Relaxed structures from a DFT study of a stack of Si3N4 on the polar faces of Al0.25Ga0.75N

They can include metastable forms and reference structures, such as a clean host or a free molecule. Learned potentials proposed many of the starting structures, and made any amorphous part.

A periodic cell (Al20Ga55H21N146Si50), relaxed in r2SCAN:
292
Lattice="11.4786 0 0 -0.4415 11.4701 0 -0.3003 -0.2072 23.7841" pbc="T T T"
H 7.27 10.321 0.017
N 10.196 1.202 0.473
N 0.042 6.633 0.538
N 9.174 4.41 0.679
N 6.989 1.982 0.779
N 3.831 2.717 0.833
N 0.749 3.523 0.837
N 6.089 5.029 0.766
N 2.125 8.9 0.835
N 10.562 9.682 0.815
N 4.303 11.081 0.775
N 1.635 0.418 0.941
N 3.101 5.807 0.941
N 8.303 7.372 0.915
N 5.243 8.044 0.905
N 7.467 10.425 1.002
Ga 8.741 2.499 1.239
Ga 10.139 7.859 1.327
Al 9.249 10.97 1.308
Ga 6.535 0.28 1.421
Ga 3.358 0.896 1.434
Al 0.404 1.68 1.351
Ga 5.688 3.19 1.395
Ga 10.951 4.874 1.397
Ga 7.835 5.574 1.443
Al 4.763 6.271 1.446
Ga 1.791 7.05 1.37
Al 0.839 10.19 1.407
Ga 2.578 4.099 1.454
Ga 6.986 8.634 1.538
Ga 3.901 9.332 1.491
N 8.789 2.516 3.249
N 9.227 10.939 3.227
N 0.357 1.756 3.267
N 10.964 4.847 3.309
N 10.102 7.843 3.287
N 0.86 10.077 3.318
N 6.526 0.208 3.368
N 3.49 0.956 3.38
N 5.661 3.322 3.353
N 2.575 4.058 3.401
N 7.824 5.548 3.365
N 4.824 6.33 3.368
N 1.735 7.114 3.368
N 6.947 8.614 3.446
N 3.896 9.321 3.416
Ga 1.683 0.446 3.916
Ga 10.097 1.243 3.938
Ga 6.997 2.015 3.928
Ga 9.201 4.287 3.948
Al 3.041 5.83 3.921
Ga 10.546 9.65 3.925
Ga 3.902 2.755 3.985
Ga 0.804 3.519 3.963
Al 6.086 5.058 3.971
Ga -0.033 6.61 3.988
Ga 8.332 7.344 3.973
Al 5.215 8.079 4.01
Al 2.136 8.857 3.992
Ga 7.455 10.436 3.965
Ga 4.343 11.145 4.03
N 2.998 5.845 5.847
N 1.693 0.461 5.889
N 10.096 1.228 5.891
N 6.987 1.958 5.899
N 3.895 2.751 5.927
N 0.774 3.545 5.918
N 9.252 4.301 5.898
N 6.106 5.044 5.856
N -0.031 6.559 5.939
N 8.335 7.361 5.909
N 5.191 8.13 5.89
N 2.163 8.853 5.894
N 10.535 9.652 5.877
N 7.422 10.456 5.917
N 4.368 11.13 5.982
Al 6.547 0.214 6.529
Ga 8.761 2.5 6.511
Ga 5.669 3.26 6.532
Ga 2.569 4.052 6.521
Al 10.982 4.803 6.52
Ga 7.873 5.558 6.495
Ga 4.773 6.321 6.516
Al 1.721 7.096 6.49
Ga 10.113 7.874 6.529
Ga 6.976 8.644 6.501
Al 3.893 9.366 6.521
Ga 0.831 10.146 6.547
Ga 9.211 10.917 6.54
Ga 3.453 0.965 6.561
Ga 0.384 1.738 6.556
N 6.536 0.216 8.433
N 10.992 4.791 8.416
N 7.826 5.554 8.43
N 1.726 7.096 8.379
N 6.945 8.626 8.446
N 3.922 9.329 8.411
N 3.422 1.002 8.524
N 0.417 1.7 8.527
N 8.757 2.502 8.453
N 5.631 3.284 8.49
N 2.611 4.007 8.482
N 4.827 6.316 8.474
N 10.106 7.911 8.471
N 0.846 10.192 8.52
N 9.212 10.915 8.491
Ga 9.199 4.312 9.028
Al 6.107 5.033 9.049
Ga -0.039 6.603 9.025
Ga 8.315 7.36 9.013
Al 5.222 8.091 9.028
Ga 10.087 1.236 9.109
Ga 6.98 1.998 9.091
Al 3.898 2.757 9.102
Ga 0.842 3.517 9.132
Ga 3.021 5.815 9.089
Ga 2.154 8.858 9.111
Ga 7.428 10.408 9.082
Ga 4.309 11.135 9.064
Al 1.718 0.454 9.168
Ga 10.559 9.693 9.188
N 6.128 5.002 10.943
N -0.017 6.643 10.948
N 8.343 7.381 10.922
N 5.21 8.088 10.915
N 3.902 2.765 11.001
N 9.194 4.313 10.951
N 2.964 5.842 11.036
N 7.43 10.411 11.044
N 4.262 11.05 11.004
N 1.687 0.454 11.094
N 10.068 1.296 11.053
N 7.039 1.981 11.062
N 0.817 3.495 11.132
N 2.179 8.806 11.079
N 10.558 9.755 11.208
Ga 10.966 4.867 11.526
Ga 6.464 0.167 11.589
Al 8.786 2.579 11.578
Ga 5.669 3.23 11.63
Ga 7.86 5.621 11.582
Ga 4.783 6.273 11.556
Ga 10.098 7.901 11.601
Ga 6.983 8.596 11.562
Al 3.928 9.268 11.606
Ga 3.476 0.969 11.71
Al 0.351 1.707 11.654
Al 1.669 7.071 11.676
Ga 2.603 4.058 11.782
Ga 9.13 11.025 11.755
Ga 0.943 10.117 11.868
H 0.227 1.509 13.231
H 3.722 1.125 13.289
N 6.092 0.008 13.421
N 8.941 2.946 13.385
N 6.978 8.284 13.449
N 10.792 5.202 13.452
N 8.073 5.772 13.497
N 5.005 6.112 13.453
N 1.393 7.152 13.548
N 9.991 7.819 13.495
N 4.056 8.695 13.556
N 5.574 3.144 13.725
N 2.951 4.277 13.657
N 9.021 -0.003 13.802
N 1.572 9.832 13.815
H 6.547 3.394 13.941
H -0.018 4.536 13.871
Si 9.146 4.567 13.934
H 4.259 9.629 13.95
Si 8.393 7.417 14.006
Si 5.487 7.621 14.043
Si -0.215 6.842 14.116
Si 4.554 4.658 14.211
H 0.442 2.651 14.293
Si 2.381 8.345 14.316
Si 5.602 1.344 14.446
H 9.32 10.972 14.353
Si 6.955 11.184 14.484
Si 8.837 1.722 14.565
N 0.549 3.39 15.003
N 7.258 1.386 15.144
Si 2.171 3.9 15.119
Si 0.893 10.605 15.109
N 1.522 0.807 15.376
N 10.667 10.649 15.532
N 9.2 4.322 15.602
N 3.368 2.74 15.707
N 8.462 7.858 15.713
N 4.656 0.465 15.769
N 10.092 1.837 15.769
N 5.686 7.656 15.755
N 6.586 10.178 15.788
N 4.707 4.838 15.944
N -0.385 6.794 15.868
Si 10.614 3.459 16.027
N 2.804 8.047 16.006
Si -0.103 0.809 16.136
Si 3.02 1.179 16.142
H 9.04 5.115 16.208
N 1.948 5.255 16.246
Si 7.033 8.59 16.295
Si 9.803 7.586 16.749
Si 4.368 7.93 16.748
Si 4.537 3.347 16.838
N 1.281 10.024 16.75
Si 5.266 10.865 16.778
H 6.424 2.069 16.925
Si 0.498 5.753 17.005
Si 3.441 5.396 17.052
Si -0.37 10.2 17.152
N 4.242 9.577 17.386
N 11.072 4.21 17.468
Si 2.505 9.166 17.452
N 5.696 2.369 17.581
H 6.809 6.046 17.692
N 2.592 1.353 17.791
N 10.296 8.917 17.794
N -0.148 0.317 17.862
N 9.396 6.435 17.942
N 6.852 0.123 18.032
N 4.052 6.703 17.952
N 7.081 8.768 18.009
N 3.491 4.006 18.054
H 2.033 0.617 18.195
N 0.604 6.747 18.442
H 8.747 2.139 18.496
Si 7.926 5.993 18.649
Si 7.37 10.361 18.736
Si 2.667 2.735 18.793
Si 10.06 3.887 18.907
Si 5.916 1.28 19.009
N 9.64 2.206 18.98
N 8.352 4.429 19.196
Si 10.566 6.512 19.225
N 2.105 8.85 19.19
Si 10.359 0.685 19.277
N 8.976 10.672 19.363
Si 10.108 9.297 19.498
Si 6.499 8.126 19.573
Si 4.271 6.28 19.675
N 4.977 -0.059 19.811
N 1.292 3.028 19.822
Si 1.603 7.269 19.795
N 10.926 4.979 19.933
N 3.804 2.308 19.983
N 5.423 4.906 20.019
N 2.562 5.861 20.13
N 7.497 6.863 20.102
N 4.891 7.925 20.126
N 6.396 2.48 20.232
N 9.899 7.771 20.172
N 6.637 9.755 20.174
Si 7.108 4.047 20.294
N 2.139 0.321 20.365
Si 1.715 10.065 20.435
Si 1.122 4.655 20.469
N -0.03 9.89 20.454
Si 4.891 3.374 20.612
Si 3.771 0.745 20.651
Si 4.78 9.739 20.658
Si 1.124 1.598 20.908
N 10.984 0.937 20.998
H -0.39 10.703 20.969
Si 8.694 7.375 21.323
N 0.704 7.371 21.417
H 0.163 8.235 21.375
N 3.136 9.879 21.531
Si 7.259 10.096 21.772
N 8.365 0.285 22.014
N 7.346 4.324 22.034
N 0.773 4.831 22.184
N 9.546 6.031 22.217
N 8.206 8.749 22.177
H 7.561 0.83 22.349
N 4.07 0.944 22.331
N 4.506 3.651 22.269
N 5.529 10.15 22.262
Si 9.804 1.259 22.373
N 1.665 2.298 22.395
N 10.106 3.038 22.377
H 5.471 6.145 22.394
Si -0.163 6.244 22.501
Si 8.956 4.407 22.688
Si 5.763 4.754 22.796
Si 4.048 10.83 22.81
Si 3.421 2.416 22.896
Si 0.368 3.352 22.897
H 1.9 8.672 23.598
H 10.208 9.452 23.575
H 7.945 7.324 23.688
H 4.972 7.895 23.668

A periodic cell (Al20Ga55H21N146Si50), relaxed in HSE06:
292
Lattice="11.4786 0 0 -0.4415 11.4701 0 -0.3003 -0.2072 23.7841" pbc="T T T"
H 7.295 10.317 0.019
N 10.198 1.203 0.473
N 0.04 6.633 0.532
N 9.174 4.411 0.676
N 6.992 1.982 0.8
N 3.832 2.716 0.83
N 0.751 3.524 0.834
N 6.09 5.028 0.763
N 2.123 8.902 0.845
N 10.563 9.683 0.827
N 4.305 11.077 0.769
N 8.306 7.374 0.918
N 5.244 8.043 0.914
N 1.636 0.418 0.957
N 3.1 5.808 0.962
N 7.471 10.422 1.006
Ga 8.744 2.5 1.242
Ga 10.141 7.859 1.333
Al 9.252 10.972 1.318
Ga 6.538 0.276 1.421
Ga 3.363 0.895 1.434
Al 0.406 1.68 1.355
Ga 5.688 3.192 1.396
Ga 10.952 4.874 1.392
Ga 7.834 5.575 1.44
Ga 1.788 7.052 1.373
Al 0.839 10.191 1.423
Ga 2.579 4.096 1.456
Al 4.764 6.27 1.453
Ga 6.988 8.632 1.544
Ga 3.901 9.331 1.494
N 9.228 10.938 3.235
N 0.358 1.758 3.271
N 8.792 2.517 3.251
N 10.964 4.848 3.306
N 10.102 7.842 3.293
N 0.861 10.077 3.33
N 6.527 0.205 3.37
N 3.494 0.956 3.381
N 5.662 3.322 3.355
N 2.575 4.055 3.403
N 7.826 5.548 3.364
N 4.827 6.33 3.374
N 1.733 7.114 3.37
N 3.898 9.322 3.42
N 6.949 8.614 3.452
Ga 1.687 0.448 3.915
Ga 10.098 1.243 3.94
Ga 6.998 2.014 3.925
Ga 9.203 4.287 3.949
Al 3.041 5.83 3.918
Ga 10.547 9.648 3.93
Ga 3.904 2.756 3.987
Ga 0.803 3.522 3.963
Al 6.089 5.056 3.973
Ga -0.033 6.608 3.991
Ga 8.331 7.342 3.977
Al 5.216 8.079 4.014
Al 2.139 8.854 3.997
Ga 7.454 10.436 3.969
Ga 4.345 11.144 4.034
N 2.999 5.843 5.846
N 1.694 0.461 5.889
N 10.097 1.227 5.893
N 6.988 1.958 5.899
N 3.895 2.75 5.929
N 0.775 3.544 5.918
N 9.252 4.3 5.899
N 6.107 5.042 5.859
N -0.032 6.558 5.941
N 8.335 7.36 5.913
N 5.193 8.129 5.893
N 2.164 8.852 5.898
N 10.536 9.651 5.882
N 7.423 10.455 5.92
N 4.369 11.129 5.984
Al 6.548 0.213 6.53
Ga 8.762 2.498 6.511
Ga 5.669 3.258 6.531
Ga 2.569 4.051 6.52
Al 10.983 4.801 6.522
Ga 7.874 5.557 6.497
Ga 4.774 6.319 6.514
Al 1.722 7.093 6.489
Ga 10.113 7.873 6.533
Ga 6.976 8.644 6.504
Al 3.895 9.364 6.522
Ga 0.832 10.146 6.546
Ga 9.211 10.916 6.542
Ga 3.453 0.964 6.562
Ga 0.385 1.737 6.555
N 6.537 0.215 8.435
N 10.991 4.789 8.418
N 7.827 5.552 8.432
N 1.726 7.094 8.38
N 6.946 8.625 8.448
N 3.923 9.328 8.413
N 3.423 1 8.524
N 0.417 1.699 8.526
N 8.757 2.501 8.453
N 5.632 3.283 8.489
N 2.611 4.007 8.48
N 4.827 6.314 8.473
N 10.105 7.909 8.474
N 0.846 10.189 8.519
N 9.211 10.913 8.494
Ga 9.199 4.309 9.028
Al 6.106 5.032 9.05
Ga -0.038 6.601 9.024
Ga 8.313 7.358 9.015
Al 5.223 8.088 9.028
Ga 10.088 1.234 9.107
Ga 6.981 1.998 9.09
Al 3.898 2.757 9.101
Ga 0.843 3.514 9.129
Ga 3.022 5.814 9.089
Ga 2.154 8.856 9.108
Ga 7.427 10.407 9.084
Ga 4.311 11.132 9.063
Al 1.717 0.452 9.165
Ga 10.559 9.692 9.189
N 6.127 4.999 10.944
N -0.019 6.64 10.948
N 8.342 7.379 10.924
N 5.211 8.083 10.916
N 3.902 2.764 11.001
N 9.195 4.311 10.951
N 2.964 5.84 11.036
N 7.43 10.409 11.048
N 4.265 11.045 11.004
N 1.686 0.45 11.088
N 10.068 1.294 11.05
N 7.037 1.979 11.061
N 0.819 3.496 11.126
N 2.177 8.805 11.076
N 10.556 9.753 11.209
Ga 10.968 4.864 11.525
Ga 6.464 0.166 11.592
Al 0.353 1.707 11.644
Al 8.786 2.577 11.576
Ga 5.668 3.227 11.627
Ga 7.86 5.617 11.581
Ga 4.782 6.269 11.557
Ga 10.097 7.898 11.602
Ga 6.982 8.593 11.564
Al 3.925 9.262 11.6
Ga 3.475 0.965 11.702
Al 1.668 7.07 11.675
Ga 2.603 4.056 11.781
Ga 9.13 11.026 11.753
Ga 0.941 10.116 11.864
H 0.237 1.508 13.223
H 3.708 1.119 13.285
N 6.096 0.024 13.426
N 8.942 2.944 13.382
N 10.795 5.197 13.452
N 8.076 5.765 13.495
N 5.008 6.101 13.455
N 1.386 7.155 13.547
N 9.985 7.81 13.495
N 6.974 8.273 13.451
N 4.053 8.685 13.553
N 5.57 3.138 13.732
N 2.948 4.278 13.658
N 9.02 0.004 13.807
N 1.57 9.831 13.814
H 6.54 3.392 13.945
H -0.019 4.533 13.876
Si 9.152 4.563 13.928
H 4.259 9.618 13.944
Si 8.39 7.407 14.006
Si 5.484 7.611 14.041
Si -0.22 6.838 14.114
Si 4.548 4.65 14.215
H 0.451 2.649 14.306
Si 2.378 8.346 14.313
H 9.317 10.982 14.359
Si 5.611 1.353 14.455
Si 6.955 11.195 14.489
Si 8.842 1.726 14.567
N 0.554 3.39 15.009
Si 2.173 3.907 15.125
Si 0.897 10.605 15.11
N 7.263 1.39 15.151
N 1.528 0.807 15.38
N 10.673 10.655 15.531
N 9.204 4.316 15.595
N 3.368 2.746 15.707
N 8.458 7.854 15.713
N 4.66 0.478 15.77
N 10.102 1.84 15.766
N 5.683 7.657 15.752
N 6.585 10.182 15.788
N 4.697 4.839 15.947
N -0.392 6.789 15.866
Si 10.617 3.46 16.024
N 2.804 8.049 16.005
Si -0.095 0.811 16.135
Si 3.025 1.185 16.143
H 9.04 5.106 16.203
N 1.941 5.256 16.253
Si 7.03 8.592 16.289
Si 9.801 7.583 16.747
Si 4.368 7.934 16.745
N 1.28 10.024 16.748
Si 4.53 3.349 16.842
Si 5.267 10.871 16.776
H 6.41 2.061 16.926
Si 0.486 5.753 17.005
Si 3.434 5.399 17.055
Si -0.369 10.202 17.149
Si 2.506 9.164 17.445
N 4.238 9.581 17.375
N 11.064 4.217 17.467
N 5.685 2.365 17.58
H 6.808 6.055 17.697
N 2.589 1.362 17.788
N 10.295 8.917 17.787
N -0.147 0.317 17.859
N 9.399 6.434 17.943
N 6.839 0.126 18.032
N 4.048 6.708 17.951
N 7.076 8.773 18.005
N 3.492 4.012 18.061
H 2.029 0.627 18.19
N 0.6 6.75 18.438
H 8.742 2.148 18.527
Si 7.928 5.998 18.651
Si 7.364 10.366 18.729
Si 2.672 2.736 18.797
Si 10.06 3.895 18.905
Si 5.9 1.286 19.009
N 9.649 2.214 18.977
N 8.354 4.435 19.2
Si 10.566 6.518 19.227
N 2.107 8.849 19.183
Si 10.362 0.689 19.275
N 8.973 10.677 19.352
Si 10.104 9.301 19.486
Si 6.498 8.13 19.567
Si 4.269 6.284 19.67
N 4.978 -0.059 19.811
N 1.3 3.035 19.826
Si 1.6 7.269 19.785
N 10.931 4.983 19.932
N 3.814 2.299 19.979
N 5.42 4.912 20.028
N 2.56 5.866 20.125
N 7.495 6.866 20.1
N 4.891 7.931 20.119
N 6.395 2.49 20.224
N 9.894 7.779 20.169
N 6.637 9.758 20.169
Si 7.103 4.06 20.294
N 2.137 0.323 20.358
N -0.028 9.894 20.435
Si 1.716 10.067 20.421
Si 1.124 4.663 20.468
Si 4.893 3.372 20.612
Si 3.77 0.736 20.654
Si 4.782 9.745 20.65
Si 1.127 1.604 20.905
N 10.988 0.939 20.997
H -0.386 10.706 20.952
Si 8.689 7.377 21.319
H 0.146 8.224 21.347
N 0.693 7.366 21.398
N 3.139 9.893 21.516
Si 7.26 10.094 21.767
N 8.373 0.278 22.019
N 7.345 4.327 22.033
N 0.771 4.831 22.181
N 9.542 6.032 22.212
N 8.197 8.744 22.175
H 7.568 0.827 22.336
N 4.065 0.943 22.331
N 4.506 3.646 22.268
N 5.53 10.152 22.253
Si 9.81 1.256 22.376
N 1.665 2.299 22.394
N 10.106 3.036 22.382
H 5.46 6.141 22.393
Si -0.17 6.241 22.492
Si 8.956 4.407 22.687
Si 5.761 4.752 22.792
Si 4.05 10.83 22.803
Si 3.419 2.414 22.894
Si 0.366 3.351 22.895
H 1.891 8.683 23.609
H 10.215 9.459 23.589
H 7.952 7.331 23.693
H 4.974 7.887 23.679
